Relaxed structures from a DFT study of V on Si's site at the C core of the basal 90° Shockley partial in SiC (P63mc)

They can include metastable forms and reference structures, such as a clean host or a free molecule. Learned potentials proposed many of the starting structures, and made any amorphous part.

The defect in the dipole's cell (C448Si447V, net moment 1 μB), relaxed in r2SCAN:
896
Lattice="19.5527 -20.1928 -1.5565 17.7566 20.1928 1.5522 0 0 12.3107" pbc="T T T"
C 8.892 -5.503 -0.067
C 17.579 -17.965 -0.014
Si 19.37 -17.342 -0.01
C 19.455 -15.449 -0.011
Si 15.939 -14.795 -0.011
Si 21.243 -14.823 -0.012
C 15.97 -12.905 -0.011
C 21.284 -12.921 -0.013
Si 14.206 -12.275 -0.012
Si 19.513 -12.288 -0.012
Si 24.853 -12.309 -0.02
C 14.205 -10.402 -0.012
C 19.521 -10.396 -0.011
C 24.866 -10.398 -0.014
Si 12.429 -9.79 -0.015
Si 17.743 -9.766 -0.01
Si 23.084 -9.755 -0.012
Si 28.433 -9.76 -0.015
C 12.412 -7.915 -0.021
C 17.722 -7.874 -0.009
C 23.077 -7.844 -0.009
C 28.442 -7.831 -0.008
Si 8.884 -7.352 -0.037
Si 14.175 -7.289 -0.008
Si 19.491 -7.241 -0.008
Si 24.858 -7.198 -0.008
Si 30.235 -7.205 -0.017
C 14.137 -5.416 0
C 19.438 -5.351 -0.006
C 24.83 -5.286 -0.002
C 30.261 -5.288 -0.021
Si 10.648 -4.889 -0.01
Si 5.409 -4.812 -0.024
Si 15.878 -4.749 -0.001
Si 21.202 -4.706 -0.007
Si 32.081 -4.689 -0.012
Si 26.619 -4.618 0.032
C 5.49 -2.926 -0.023
C 15.787 -2.857 0.014
C 21.087 -2.811 -0.01
C 32.163 -2.783 -0.017
Si 14 -2.254 0.017
Si 3.789 -2.238 0.008
Si 19.267 -2.198 -0.003
Si 24.642 -2.115 0.013
Si 30.375 -2.107 -0.029
C 13.781 -0.366 0.03
C 19.055 -0.313 -0.001
C 36.01 -0.304 -0.007
C 10.653 -3.067 0.07
C 26.564 -2.684 0.092
C 4.053 -0.345 0.069
Si 5.929 0.243 0.12
Si 11.989 0.236 0.076
Si 27.169 0.537 0.372
Si 9.398 0.209 1.208
C 8.073 -3.026 1.357
Si 25.078 0.535 1.405
C 8.968 2.1 1.415
C 20.231 -17.98 1.532
C 22.12 -15.465 1.528
C 16.806 -15.433 1.527
Si 23.92 -14.85 1.521
Si 18.584 -14.808 1.527
C 13.326 -12.883 1.528
C 18.624 -12.913 1.527
C 23.954 -12.938 1.521
Si 16.857 -12.282 1.527
Si 22.179 -12.295 1.525
C 11.55 -10.41 1.526
C 16.861 -10.399 1.527
C 22.192 -10.394 1.527
C 27.54 -10.407 1.523
Si 9.773 -9.807 1.523
Si 15.086 -9.779 1.528
Si 20.409 -9.762 1.529
Si 25.761 -9.754 1.525
C 9.766 -7.942 1.509
C 15.066 -7.898 1.528
C 20.392 -7.862 1.53
C 25.762 -7.831 1.53
Si 11.532 -7.328 1.527
Si 16.826 -7.258 1.531
Si 22.168 -7.225 1.53
Si 27.549 -7.187 1.535
C 6.258 -5.455 1.513
C 11.515 -5.468 1.533
C 16.776 -5.373 1.535
C 22.12 -5.331 1.533
C 27.557 -5.267 1.547
Si 8.032 -4.875 1.453
Si 13.246 -4.788 1.533
Si 18.53 -4.726 1.535
Si 23.893 -4.676 1.534
Si 29.385 -4.655 1.533
C 2.888 -2.871 1.538
C 18.419 -2.833 1.539
C 23.776 -2.781 1.537
C 29.455 -2.759 1.533
Si 6.372 -2.357 1.522
Si 16.619 -2.216 1.549
Si 21.939 -2.175 1.534
Si 33.117 -2.173 1.526
C 1.343 -0.317 1.55
C 21.692 -0.293 1.532
C 33.36 -0.281 1.5
Si 19.893 0.328 1.542
Si 35.161 0.336 1.523
Si 29.926 0.395 1.524
C 3.353 2.195 1.55
C 19.725 2.221 1.543
Si 5.181 2.797 1.543
Si 10.754 2.763 1.519
Si 16.155 2.822 1.548
Si 21.469 2.865 1.541
Si 31.858 2.894 1.544
C 5.249 4.698 1.535
C 10.688 4.664 1.532
C 16.068 4.713 1.543
C 21.396 4.75 1.545
C 31.921 4.78 1.543
Si 7.056 5.309 1.508
Si 12.47 5.318 1.54
Si 17.838 5.356 1.543
Si 28.426 5.458 1.548
C 7.078 7.231 1.527
C 12.444 7.228 1.541
C 17.798 7.251 1.543
C 23.118 7.283 1.547
C 28.426 7.322 1.542
Si 10.655 7.855 1.538
Si 16.013 7.871 1.543
Si 21.342 7.888 1.544
Si 26.651 7.916 1.547
C 10.658 9.773 1.542
C 16.007 9.765 1.544
C 21.329 9.766 1.542
C 26.644 9.777 1.537
Si 14.23 10.403 1.544
Si 19.558 10.396 1.543
Si 24.868 10.384 1.539
C 14.252 12.309 1.546
C 19.572 12.287 1.543
C 24.867 12.252 1.533
Si 16.04 12.93 1.546
Si 21.348 12.899 1.54
C 16.096 14.824 1.548
C 21.39 14.781 1.541
Si 17.892 15.45 1.548
C 13.177 -2.896 1.554
Si 11.408 -2.297 1.554
Si 27.661 -2.093 1.608
C 11.153 -0.41 1.597
C 16.392 -0.331 1.561
Si 3.15 0.303 1.566
Si 14.57 0.286 1.586
C 14.383 2.18 1.553
C 30.083 2.288 1.558
C 24.91 2.386 1.552
Si 26.662 2.991 1.602
C 26.665 4.847 1.574
Si 23.147 5.404 1.551
C 18.004 17.346 1.553
Si 16.256 17.994 1.551
C 28.156 -0.239 1.738
C 6.743 -0.522 1.756
C 8.273 -0.527 2.472
Si 8.809 -2.357 2.902
Si 8.884 -7.339 3.043
C 8.881 -5.478 3.016
Si 10.622 -4.829 3.049
Si 24.683 -2.119 3.045
C 24.41 -0.237 3.002
C 30.819 -0.249 3.015
Si 7.941 2.722 2.972
C 7.954 4.644 3.026
C 17.574 -17.964 3.065
Si 19.366 -17.341 3.068
C 19.452 -15.448 3.066
Si 15.95 -14.782 3.067
Si 21.241 -14.822 3.065
C 15.977 -12.898 3.067
C 21.283 -12.92 3.064
Si 14.209 -12.279 3.068
Si 19.511 -12.288 3.066
Si 24.855 -12.311 3.058
C 14.208 -10.406 3.067
C 19.521 -10.396 3.067
C 24.867 -10.398 3.064
Si 12.433 -9.797 3.064
Si 17.743 -9.768 3.068
Si 23.085 -9.756 3.066
Si 28.433 -9.759 3.065
C 12.421 -7.929 3.059
C 17.722 -7.875 3.069
C 23.077 -7.845 3.069
C 28.442 -7.83 3.074
Si 14.176 -7.285 3.064
Si 19.49 -7.242 3.07
Si 24.859 -7.199 3.069
Si 30.235 -7.205 3.076
C 14.137 -5.408 3.067
C 19.437 -5.353 3.073
C 24.833 -5.289 3.07
C 30.263 -5.288 3.084
Si 5.409 -4.818 3.061
Si 15.878 -4.747 3.074
Si 21.201 -4.708 3.072
Si 32.088 -4.697 3.074
Si 26.622 -4.62 3.076
C 5.494 -2.94 3.067
C 10.577 -2.933 3.068
C 15.777 -2.853 3.084
C 21.083 -2.816 3.073
C 32.183 -2.802 3.078
C 26.572 -2.688 3.079
Si 3.783 -2.248 3.077
Si 13.988 -2.247 3.093
Si 19.268 -2.199 3.078
Si 30.413 -2.111 3.07
C 13.7 -0.364 3.143
C 3.971 -0.349 3.108
C 19.046 -0.315 3.075
C 36 -0.302 3.074
Si 5.764 0.241 3.144
Si 0.502 0.321 3.092
Si 17.247 0.312 3.088
Si 22.553 0.36 3.05
Si 32.563 0.361 3.052
C 6.068 2.132 3.066
C 11.663 2.126 3.09
C 17.071 2.205 3.084
C 22.354 2.247 3.082
C 32.71 2.255 3.076
C 27.526 2.377 3.149
Si 2.487 2.831 3.091
Si 13.454 2.785 3.092
Si 18.825 2.844 3.08
Si 24.07 2.93 3.102
Si 34.485 2.871 3.076
Si 29.276 2.999 3.093
C 13.378 4.684 3.082
C 18.741 4.731 3.081
C 24.03 4.801 3.101
C 29.3 4.851 3.083
Si 9.758 5.282 3.066
Si 15.158 5.337 3.083
Si 20.501 5.374 3.083
Si 25.782 5.445 3.107
Si 31.07 5.436 3.082
C 9.758 7.21 3.076
C 15.122 7.24 3.082
C 20.463 7.263 3.082
C 25.77 7.311 3.09
Si 7.978 7.865 3.07
Si 13.333 7.862 3.082
Si 18.683 7.879 3.082
Si 23.994 7.904 3.085
Si 29.311 7.918 3.082
C 13.332 9.768 3.083
C 18.672 9.765 3.081
C 23.984 9.771 3.079
Si 11.553 10.42 3.081
Si 16.899 10.4 3.082
Si 22.212 10.391 3.08
C 11.569 12.344 3.085
C 16.919 12.298 3.084
C 22.218 12.271 3.079
Si 18.7 12.918 3.083
Si 23.991 12.869 3.072
Si 13.367 12.951 3.084
C 18.753 14.808 3.085
C 13.412 14.852 3.085
Si 20.539 15.427 3.082
Si 15.222 15.467 3.086
C 15.328 17.366 3.087
Si 18.91 17.979 3.092
Si 11.821 0.228 3.19
Si 27.875 0.564 3.444
Si 8.337 0.215 4.292
C 8.053 -3.007 4.488
Si 29.97 0.54 4.473
C 8.795 2.083 4.502
C 20.23 -17.978 4.606
Si 22.036 -17.359 4.609
C 22.119 -15.464 4.603
C 16.804 -15.435 4.606
Si 18.584 -14.81 4.607
Si 23.919 -14.848 4.596
C 13.323 -12.89 4.607
C 18.623 -12.913 4.606
C 23.954 -12.938 4.597
Si 16.857 -12.282 4.607
Si 22.179 -12.295 4.602
C 11.55 -10.411 4.603
C 16.861 -10.399 4.607
C 22.192 -10.394 4.605
C 27.539 -10.409 4.6
Si 9.774 -9.808 4.597
Si 15.085 -9.776 4.605
Si 20.41 -9.761 4.606
Si 25.761 -9.753 4.603
C 9.767 -7.945 4.582
C 15.064 -7.892 4.605
C 20.394 -7.86 4.608
C 25.761 -7.829 4.608
Si 11.531 -7.324 4.588
Si 16.826 -7.257 4.608
Si 22.171 -7.223 4.608
Si 27.544 -7.178 4.613
C 6.257 -5.462 4.594
C 11.51 -5.46 4.58
C 16.775 -5.372 4.612
C 22.127 -5.325 4.61
C 27.535 -5.243 4.626
Si 8.02 -4.867 4.551
Si 13.251 -4.798 4.605
Si 18.529 -4.727 4.612
Si 23.904 -4.668 4.608
Si 29.339 -4.604 4.609
C 2.887 -2.865 4.616
C 13.185 -2.917 4.617
C 18.415 -2.834 4.616
C 23.811 -2.766 4.6
C 29.337 -2.63 4.605
Si 11.419 -2.359 4.622
Si 6.372 -2.299 4.604
Si 16.616 -2.217 4.621
Si 21.952 -2.173 4.605
Si 33.128 -2.174 4.608
C 1.358 -0.317 4.639
C 16.406 -0.331 4.627
C 21.693 -0.293 4.581
C 33.36 -0.282 4.606
Si 14.597 0.288 4.644
Si 19.892 0.328 4.604
Si 35.158 0.337 4.616
Si 25.118 0.387 4.601
C 3.366 2.189 4.633
C 14.399 2.182 4.626
C 19.72 2.22 4.618
C 24.957 2.285 4.633
C 30.141 2.39 4.621
Si 10.683 2.689 4.6
Si 5.201 2.783 4.626
Si 16.162 2.826 4.623
Si 21.462 2.865 4.618
Si 31.891 2.936 4.617
C 10.654 4.623 4.611
C 5.255 4.688 4.615
C 16.072 4.715 4.621
C 21.393 4.751 4.621
C 26.662 4.833 4.649
C 31.941 4.808 4.619
Si 7.063 5.296 4.588
Si 12.452 5.297 4.617
Si 17.841 5.357 4.621
Si 23.14 5.417 4.627
Si 28.426 5.447 4.631
C 7.08 7.223 4.605
C 12.436 7.217 4.619
C 17.8 7.252 4.621
C 23.115 7.291 4.624
C 28.426 7.316 4.623
Si 10.652 7.856 4.615
Si 16.014 7.871 4.62
Si 21.339 7.891 4.621
Si 26.651 7.914 4.626
C 10.658 9.774 4.619
C 16.007 9.766 4.621
C 21.327 9.767 4.619
C 26.644 9.775 4.615
Si 14.23 10.405 4.621
Si 19.557 10.397 4.62
Si 24.869 10.385 4.616
C 14.251 12.312 4.623
C 19.571 12.287 4.621
C 24.868 12.256 4.61
Si 16.04 12.931 4.623
Si 21.346 12.898 4.618
C 16.095 14.825 4.624
C 21.388 14.779 4.619
Si 17.891 15.451 4.624
C 18.002 17.349 4.63
Si 16.252 17.995 4.628
Si 27.38 -2.064 4.674
C 6.591 -0.402 4.686
Si 3.177 0.299 4.664
Si 26.668 2.973 4.676
C 11.025 -0.529 4.835
C 26.893 -0.232 4.799
C 9.482 -0.553 5.508
Si 8.971 -2.387 5.959
C 17.579 -17.965 6.141
Si 19.37 -17.342 6.146
C 19.455 -15.449 6.145
Si 15.939 -14.796 6.144
Si 21.243 -14.824 6.144
C 15.97 -12.906 6.144
C 21.284 -12.921 6.142
Si 14.206 -12.276 6.144
Si 19.513 -12.288 6.144
Si 24.853 -12.309 6.136
C 14.205 -10.403 6.143
C 19.522 -10.396 6.145
C 24.866 -10.398 6.142
Si 12.43 -9.792 6.141
Si 17.744 -9.766 6.145
Si 23.084 -9.755 6.144
Si 28.433 -9.76 6.14
C 12.413 -7.918 6.135
C 17.723 -7.874 6.146
C 23.077 -7.845 6.147
C 28.442 -7.831 6.147
Si 8.884 -7.353 6.118
Si 14.173 -7.284 6.143
Si 19.491 -7.241 6.147
Si 24.859 -7.198 6.148
Si 30.235 -7.205 6.139
C 8.89 -5.503 6.088
C 14.132 -5.407 6.147
C 19.439 -5.351 6.149
C 30.261 -5.288 6.135
Si 10.645 -4.887 6.13
Si 5.405 -4.812 6.129
Si 21.203 -4.706 6.148
Si 32.081 -4.689 6.144
C 10.65 -3.057 6.123
C 5.479 -2.926 6.127
C 21.088 -2.811 6.146
C 32.163 -2.783 6.138
Si 30.375 -2.107 6.127
C 24.233 -0.261 6.105
C 36.01 -0.304 6.149
C 30.642 -0.216 6.079
Si 22.489 0.351 6.131
Si 32.496 0.371 6.124
C 11.69 2.126 6.142
Si 7.952 2.724 6.09
C 7.957 4.646 6.126
Si 9.759 5.284 6.145
Si 7.978 7.864 6.147
C 24.83 -5.286 6.153
Si 15.877 -4.749 6.151
Si 26.619 -4.618 6.187
C 15.778 -2.858 6.158
C 26.564 -2.684 6.248
Si 13.993 -2.254 6.16
Si 3.783 -2.237 6.16
Si 19.268 -2.198 6.152
Si 24.642 -2.115 6.169
C 13.784 -0.366 6.185
C 4.05 -0.345 6.223
C 19.056 -0.312 6.155
Si 11.991 0.235 6.224
Si 0.498 0.323 6.166
Si 17.241 0.311 6.169
C 6.097 2.142 6.182
C 17.068 2.204 6.165
C 22.345 2.246 6.153
C 32.698 2.256 6.155
C 27.514 2.354 6.227
Si 13.466 2.796 6.155
Si 18.825 2.841 6.161
Si 24.065 2.934 6.155
Si 29.268 2.947 6.176
Si 34.481 2.867 6.158
C 13.382 4.69 6.157
C 18.741 4.729 6.16
C 24.028 4.803 6.159
C 29.293 4.82 6.168
Si 15.16 5.339 6.158
Si 20.501 5.373 6.161
Si 25.782 5.443 6.181
Si 31.063 5.424 6.16
C 9.759 7.212 6.153
C 15.124 7.241 6.158
C 20.463 7.262 6.16
C 25.769 7.31 6.167
Si 13.334 7.86 6.157
Si 18.683 7.878 6.16
Si 23.994 7.903 6.162
Si 29.31 7.919 6.159
C 13.334 9.766 6.158
C 18.672 9.765 6.16
C 23.984 9.77 6.156
Si 11.556 10.415 6.159
Si 16.898 10.399 6.16
Si 22.211 10.39 6.157
C 11.575 12.332 6.163
C 16.918 12.298 6.161
C 22.217 12.27 6.156
Si 13.369 12.949 6.164
Si 18.699 12.918 6.16
Si 23.991 12.866 6.151
C 13.418 14.848 6.167
C 18.752 14.809 6.162
Si 20.538 15.43 6.16
Si 15.225 15.466 6.165
C 15.334 17.364 6.168
Si 18.91 17.98 6.172
Si 5.927 0.245 6.274
Si 27.169 0.537 6.527
Si 9.402 0.205 7.352
C 8.047 -3.028 7.494
Si 8.024 -4.876 7.605
Si 11.396 -2.306 7.645
Si 25.078 0.535 7.56
C 8.967 2.096 7.567
C 20.231 -17.98 7.687
C 22.12 -15.466 7.684
C 16.806 -15.433 7.682
Si 23.92 -14.85 7.677
Si 18.584 -14.808 7.682
C 13.326 -12.883 7.683
C 18.624 -12.913 7.682
C 23.954 -12.939 7.677
Si 16.857 -12.282 7.682
Si 22.179 -12.295 7.681
C 11.549 -10.411 7.681
C 16.861 -10.399 7.682
C 22.192 -10.394 7.683
C 27.54 -10.408 7.678
Si 9.773 -9.808 7.677
Si 15.086 -9.779 7.681
Si 20.409 -9.762 7.684
Si 25.761 -9.754 7.681
C 9.765 -7.943 7.664
C 15.065 -7.897 7.68
C 20.392 -7.862 7.686
C 25.763 -7.831 7.686
Si 11.53 -7.327 7.678
Si 16.826 -7.258 7.685
Si 22.168 -7.226 7.686
Si 27.549 -7.187 7.69
C 6.253 -5.457 7.666
C 11.51 -5.467 7.678
C 16.775 -5.373 7.688
C 22.12 -5.331 7.688
C 27.557 -5.267 7.703
Si 13.243 -4.79 7.684
Si 18.529 -4.727 7.689
Si 23.893 -4.676 7.69
Si 29.385 -4.655 7.688
C 2.886 -2.871 7.694
C 13.168 -2.898 7.695
C 18.415 -2.833 7.691
C 23.776 -2.781 7.692
C 29.455 -2.759 7.689
Si 6.357 -2.356 7.67
Si 16.613 -2.217 7.698
Si 21.939 -2.175 7.69
Si 33.117 -2.173 7.682
C 11.153 -0.416 7.741
C 1.342 -0.317 7.705
C 16.39 -0.331 7.717
C 21.692 -0.293 7.687
C 33.36 -0.281 7.656
Si 3.148 0.303 7.72
Si 14.568 0.283 7.741
Si 19.893 0.328 7.698
Si 35.161 0.336 7.679
Si 29.926 0.395 7.68
C 3.352 2.195 7.705
C 14.381 2.177 7.708
C 19.725 2.221 7.699
C 30.083 2.288 7.714
C 24.91 2.386 7.708
Si 5.181 2.798 7.698
Si 10.752 2.758 7.671
Si 16.153 2.821 7.703
Si 21.469 2.865 7.696
Si 31.858 2.894 7.699
C 5.248 4.698 7.69
C 10.687 4.661 7.687
C 16.067 4.712 7.699
C 21.396 4.75 7.701
C 26.665 4.847 7.729
C 31.921 4.779 7.698
Si 7.056 5.309 7.664
Si 12.469 5.316 7.696
Si 17.838 5.355 7.699
Si 23.147 5.404 7.706
Si 28.426 5.458 7.703
C 7.078 7.231 7.682
C 12.444 7.227 7.697
C 17.798 7.251 7.698
C 23.118 7.283 7.702
C 28.426 7.322 7.698
Si 10.655 7.855 7.694
Si 16.013 7.87 7.699
Si 21.342 7.887 7.699
Si 26.651 7.915 7.703
C 10.658 9.773 7.697
C 16.007 9.765 7.699
C 21.329 9.765 7.697
C 26.644 9.776 7.692
Si 14.229 10.402 7.699
Si 19.558 10.396 7.698
Si 24.868 10.383 7.694
C 14.252 12.309 7.702
C 19.571 12.287 7.698
C 24.866 12.251 7.688
Si 16.04 12.93 7.701
Si 21.346 12.898 7.695
C 16.096 14.824 7.703
C 21.387 14.78 7.695
Si 17.891 15.45 7.703
C 18.004 17.346 7.709
Si 16.255 17.994 7.706
Si 27.661 -2.093 7.763
Si 26.662 2.991 7.758
C 6.736 -0.521 7.907
C 28.156 -0.239 7.893
C 8.268 -0.527 8.618
Si 8.785 -2.358 9.032
C 10.523 -2.958 9.101
Si 7.942 2.72 9.126
C 17.574 -17.964 9.22
Si 19.366 -17.341 9.224
C 19.452 -15.448 9.222
Si 15.949 -14.782 9.222
Si 21.241 -14.822 9.221
C 15.977 -12.898 9.222
C 21.282 -12.92 9.22
Si 14.208 -12.277 9.223
Si 19.511 -12.288 9.222
Si 24.855 -12.311 9.213
C 14.207 -10.405 9.222
C 19.521 -10.396 9.223
C 24.867 -10.399 9.219
Si 12.432 -9.795 9.219
Si 17.742 -9.767 9.223
Si 23.085 -9.756 9.222
Si 28.433 -9.759 9.22
C 12.418 -7.925 9.214
C 17.721 -7.875 9.224
C 23.077 -7.845 9.224
C 28.442 -7.83 9.23
Si 8.881 -7.341 9.197
Si 14.176 -7.289 9.216
Si 19.49 -7.242 9.225
Si 24.859 -7.199 9.224
Si 30.235 -7.205 9.231
C 8.874 -5.482 9.169
C 14.138 -5.417 9.215
C 19.436 -5.353 9.228
C 24.832 -5.289 9.226
C 30.263 -5.288 9.24
Si 5.409 -4.818 9.216
Si 10.61 -4.83 9.188
Si 15.876 -4.749 9.227
Si 21.2 -4.708 9.227
Si 32.088 -4.697 9.229
Si 26.622 -4.62 9.232
C 5.494 -2.94 9.224
C 15.774 -2.855 9.232
C 21.081 -2.816 9.228
C 32.183 -2.802 9.234
C 26.572 -2.688 9.235
Si 13.978 -2.253 9.245
Si 3.783 -2.248 9.233
Si 19.264 -2.2 9.232
Si 24.683 -2.119 9.201
Si 30.413 -2.111 9.225
C 19.045 -0.315 9.23
C 36 -0.302 9.23
C 24.41 -0.237 9.157
C 30.819 -0.249 9.17
Si 0.503 0.321 9.248
Si 17.245 0.31 9.244
Si 22.553 0.36 9.206
Si 32.563 0.361 9.207
C 6.067 2.132 9.221
C 11.662 2.119 9.241
C 17.07 2.204 9.239
C 22.354 2.247 9.238
C 32.71 2.255 9.232
Si 2.487 2.831 9.247
Si 13.452 2.781 9.247
Si 18.825 2.843 9.236
Si 34.485 2.871 9.231
Si 29.277 2.999 9.248
C 7.954 4.643 9.181
C 13.377 4.681 9.237
C 18.741 4.73 9.237
C 29.3 4.851 9.238
Si 9.759 5.279 9.221
Si 15.157 5.335 9.239
Si 20.5 5.374 9.238
Si 31.07 5.436 9.237
C 9.758 7.209 9.231
C 15.122 7.239 9.238
C 20.463 7.262 9.238
C 25.77 7.311 9.246
Si 7.978 7.864 9.225
Si 13.333 7.861 9.237
Si 18.683 7.878 9.237
Si 23.994 7.904 9.24
Si 29.31 7.918 9.237
C 13.332 9.768 9.238
C 18.672 9.765 9.237
C 23.983 9.77 9.234
Si 11.553 10.42 9.237
Si 16.899 10.399 9.238
Si 22.211 10.39 9.235
C 11.569 12.344 9.24
C 16.919 12.297 9.239
C 22.216 12.27 9.233
Si 18.699 12.918 9.238
Si 23.989 12.868 9.226
Si 13.367 12.951 9.239
C 18.753 14.808 9.24
C 13.412 14.852 9.24
Si 20.538 15.427 9.237
Si 15.222 15.467 9.242
C 15.328 17.366 9.243
Si 18.909 17.979 9.248
C 13.693 -0.371 9.302
C 3.967 -0.35 9.262
Si 5.759 0.241 9.297
Si 11.814 0.213 9.345
C 27.526 2.377 9.304
Si 24.07 2.93 9.257
C 24.03 4.801 9.256
Si 25.782 5.445 9.262
Si 27.875 0.564 9.599
Si 8.325 0.215 10.446
C 8.063 -3.005 10.643
Si 29.97 0.54 10.628
C 9.766 -7.943 10.736
Si 11.528 -7.318 10.742
C 6.259 -5.461 10.749
C 11.508 -5.442 10.733
Si 8.023 -4.867 10.706
V 11.403 -2.376 10.742
C 21.693 -0.293 10.737
C 8.795 2.081 10.658
Si 7.063 5.295 10.743
C 20.23 -17.978 10.761
Si 22.037 -17.359 10.765
C 22.119 -15.464 10.758
C 16.804 -15.435 10.761
Si 18.584 -14.81 10.762
Si 23.919 -14.849 10.752
C 13.323 -12.89 10.762
C 18.623 -12.913 10.761
C 23.954 -12.938 10.752
Si 16.857 -12.282 10.762
Si 22.179 -12.295 10.758
C 11.55 -10.41 10.758
C 16.861 -10.399 10.762
C 22.191 -10.394 10.76
C 27.539 -10.409 10.755
Si 9.774 -9.807 10.753
Si 15.085 -9.776 10.76
Si 20.41 -9.761 10.761
Si 25.761 -9.753 10.759
C 15.064 -7.893 10.76
C 20.394 -7.86 10.763
C 25.761 -7.829 10.764
Si 16.825 -7.257 10.763
Si 22.171 -7.223 10.763
Si 27.544 -7.178 10.769
C 16.773 -5.372 10.767
C 22.126 -5.325 10.765
C 27.535 -5.243 10.781
Si 13.268 -4.816 10.762
Si 18.527 -4.727 10.767
Si 23.904 -4.669 10.763
Si 29.339 -4.604 10.765
C 13.26 -2.964 10.789
C 2.89 -2.865 10.774
C 18.412 -2.834 10.77
C 23.81 -2.766 10.755
C 29.337 -2.63 10.761
Si 6.376 -2.299 10.76
Si 16.611 -2.219 10.777
Si 21.95 -2.173 10.76
Si 33.128 -2.174 10.764
Si 27.38 -2.064 10.83
C 6.584 -0.403 10.838
C 1.358 -0.317 10.795
C 16.403 -0.333 10.782
C 33.36 -0.282 10.762
Si 3.177 0.298 10.82
Si 14.593 0.285 10.8
Si 19.891 0.328 10.759
Si 35.159 0.337 10.772
Si 25.118 0.387 10.756
C 3.367 2.189 10.789
C 14.397 2.179 10.781
C 19.72 2.22 10.773
C 24.957 2.285 10.789
C 30.141 2.391 10.777
Si 10.684 2.681 10.756
Si 5.201 2.783 10.782
Si 16.161 2.824 10.778
Si 21.462 2.865 10.774
Si 31.891 2.936 10.773
Si 26.668 2.973 10.831
C 10.655 4.619 10.766
C 5.256 4.688 10.77
C 16.072 4.714 10.776
C 21.393 4.751 10.777
C 26.662 4.834 10.804
C 31.941 4.808 10.774
Si 12.452 5.296 10.773
Si 17.84 5.356 10.776
Si 23.14 5.417 10.783
Si 28.426 5.447 10.786
C 7.08 7.223 10.76
C 12.436 7.216 10.774
C 17.799 7.252 10.776
C 23.114 7.291 10.779
C 28.426 7.316 10.778
Si 10.653 7.855 10.77
Si 16.014 7.871 10.775
Si 21.339 7.89 10.777
Si 26.651 7.914 10.781
C 10.658 9.774 10.774
C 16.007 9.766 10.776
C 21.327 9.767 10.775
C 26.644 9.775 10.77
Si 14.23 10.405 10.776
Si 19.557 10.397 10.776
Si 24.868 10.384 10.771
C 14.251 12.312 10.778
C 19.571 12.286 10.776
C 24.866 12.254 10.765
Si 16.04 12.931 10.778
Si 21.346 12.898 10.774
C 16.095 14.825 10.78
C 21.388 14.779 10.774
Si 17.891 15.451 10.78
C 18.003 17.349 10.786
Si 16.252 17.995 10.784
C 10.976 -0.478 11.005
C 26.893 -0.232 10.955
C 9.461 -0.547 11.676
Si 8.981 -2.382 12.12
C 30.642 -0.216 12.235
Si 7.952 2.724 12.246
C 24.233 -0.261 12.26
Si 0.498 0.323 12.321
Si 17.24 0.31 12.323
Si 22.489 0.351 12.286
Si 32.496 0.371 12.28
C 6.098 2.14 12.338
C 11.692 2.131 12.304
C 17.068 2.203 12.32
C 22.345 2.246 12.308
C 32.698 2.256 12.31
Si 13.467 2.798 12.312
Si 18.825 2.841 12.315
Si 24.065 2.934 12.311
Si 29.268 2.947 12.331
Si 34.481 2.867 12.313
C 7.958 4.646 12.281
C 13.383 4.691 12.312
C 18.741 4.729 12.316
C 24.027 4.803 12.314
C 29.293 4.82 12.324
Si 9.759 5.284 12.3
Si 15.161 5.34 12.313
Si 20.501 5.373 12.316
Si 25.782 5.443 12.336
Si 31.063 5.425 12.315
C 9.759 7.212 12.308
C 15.124 7.241 12.314
C 20.463 7.262 12.316
C 25.769 7.31 12.322
Si 7.978 7.864 12.302
Si 13.334 7.86 12.311
Si 18.683 7.878 12.315
Si 23.994 7.903 12.318
Si 29.31 7.92 12.315
C 13.334 9.766 12.313
C 18.672 9.765 12.315
C 23.984 9.77 12.312
Si 11.556 10.415 12.314
Si 16.898 10.399 12.315
Si 22.211 10.39 12.313
C 11.575 12.332 12.318
C 16.918 12.298 12.317
C 22.217 12.27 12.311
Si 13.369 12.949 12.319
Si 18.7 12.919 12.316
Si 23.992 12.866 12.306
C 13.418 14.848 12.322
C 18.753 14.809 12.318
Si 20.539 15.43 12.316
Si 15.225 15.466 12.32
C 15.334 17.364 12.324
Si 18.912 17.98 12.328
C 27.514 2.354 12.383
